Relaxed surfaces of Mo2O3 (Pbcn)

Miller indices refer to the conventional cell with roughly a = 7.6 Å, b = 5.4 Å, c = 5.6 Å. A slab's termination, or an adsorbate's site, needn't be the most stable one. Unless it was free, the lattice is the bulk crystal's, which may come from another functional.

A (100) slab (16 Mo and 24 O atoms), relaxed in r2SCAN+U:
40
Lattice="5.4276 0 0 0 5.6096 0 0 0 28.349" pbc="T T F"
O 3.246 0.678 7.338
O 2.182 3.483 7.338
Mo 3.979 2.565 7.721
Mo 1.449 5.37 7.721
O 0.277 1.389 8.381
O 5.151 4.193 8.381
Mo 4.091 0.185 9.211
Mo 1.337 2.99 9.211
O 3.302 2.209 9.633
O 2.126 5.014 9.633
O 0.569 2.177 11.093
O 4.858 4.981 11.093
Mo 1.347 0.197 11.475
Mo 4.08 3.002 11.475
O 2.988 1.404 12.265
O 2.439 4.209 12.265
Mo 1.356 2.613 13.065
Mo 4.072 5.418 13.065
O 0.577 0.618 13.44
O 4.85 3.423 13.44
O 3.291 0.617 14.91
O 2.136 3.422 14.91
Mo 4.07 2.612 15.285
Mo 1.358 5.417 15.285
O 0.274 1.403 16.084
O 5.154 4.208 16.084
Mo 4.061 0.195 16.875
Mo 1.366 3 16.875
O 3.283 2.175 17.256
O 2.145 4.98 17.256
O 0.588 2.206 18.716
O 4.84 5.011 18.716
Mo 1.377 0.182 19.138
Mo 4.051 2.986 19.138
O 2.991 1.385 19.968
O 2.437 4.19 19.968
Mo 1.265 2.561 20.628
Mo 4.163 5.366 20.628
O 0.532 0.675 21.011
O 4.895 3.479 21.011

A (211) slab (32 Mo and 48 O atoms), relaxed in r2SCAN+U:
80
Lattice="7.8055 0 0 -0.2574 10.9123 0 0 0 25.3743" pbc="T T F"
O 7.685 2.846 7.447
O 2.112 7.976 7.63
O 6.991 5.98 7.814
O 4.816 4.389 7.879
O 2.831 1.979 8.135
O 6.584 0.438 8.225
Mo 0.739 1.306 8.431
Mo 6.833 4.146 8.471
Mo 1.229 6.328 8.52
Mo 4.758 1.428 8.588
Mo 2.943 4.039 8.632
Mo 5.02 6.366 8.634
Mo 2.834 9.257 8.804
Mo 6.812 9.459 8.912
O 4.896 8.493 9.031
O 0.986 10.227 9.092
O 0.883 4.356 9.394
O 3.148 6.049 9.495
O 6.024 2.595 9.771
O -0.096 7.83 9.946
O 4.012 0.098 9.965
O 5.941 5.307 10.174
O 0.979 1.668 10.492
O 3.188 3.419 10.56
O 2.72 8.583 10.797
O 6.619 10.221 10.821
Mo 0.798 9.367 11.106
Mo 4.693 9.352 11.054
Mo 2.943 1.38 11.329
Mo 1.188 3.695 11.318
Mo 5.12 3.74 11.343
Mo 6.861 1.403 11.366
Mo 3.102 6.635 11.535
Mo 7.004 6.636 11.511
O 1.174 5.776 11.843
O 5.1 7.455 11.833
O 4.848 1.727 12.137
O 7.076 3.367 12.209
O 1.933 10.661 12.435
O 3.986 5.013 12.647
O 0.045 8.204 12.727
O 2.098 2.556 12.94
O 7.246 0.577 13.238
O 4.76 9.85 13.166
O 6.737 5.762 13.541
O 2.858 7.441 13.531
Mo 0.929 6.582 13.839
Mo 4.833 6.581 13.863
Mo 1.345 0.924 14.046
Mo 5.233 0.901 14.009
Mo 6.717 9.476 14.032
Mo 2.843 9.522 14.056
Mo 3.233 3.85 14.268
Mo 7.143 3.865 14.32
O 5.217 2.996 14.553
O 1.311 4.634 14.578
O 0.843 9.797 14.814
O 3.31 0.636 14.882
O 5.897 7.909 15.2
O 0.276 2.207 15.409
O 4.127 5.388 15.427
O 5.813 10.622 15.604
O 0.884 7.168 15.88
O 3.149 8.86 15.981
O 3.045 2.99 16.283
O 6.941 4.724 16.344
Mo 5.024 3.758 16.463
Mo 1.197 3.959 16.57
Mo 6.818 6.85 16.741
Mo 1.09 9.178 16.742
Mo 7.336 0.877 16.787
Mo 3.551 0.998 16.943
Mo 2.803 6.887 16.853
Mo 5.004 9.069 16.903
O 5.511 1.867 17.15
O 1.457 0.326 17.238
O 7.023 8.828 17.495
O 4.848 7.235 17.559
O 1.92 5.241 17.744
O 4.154 10.371 17.927
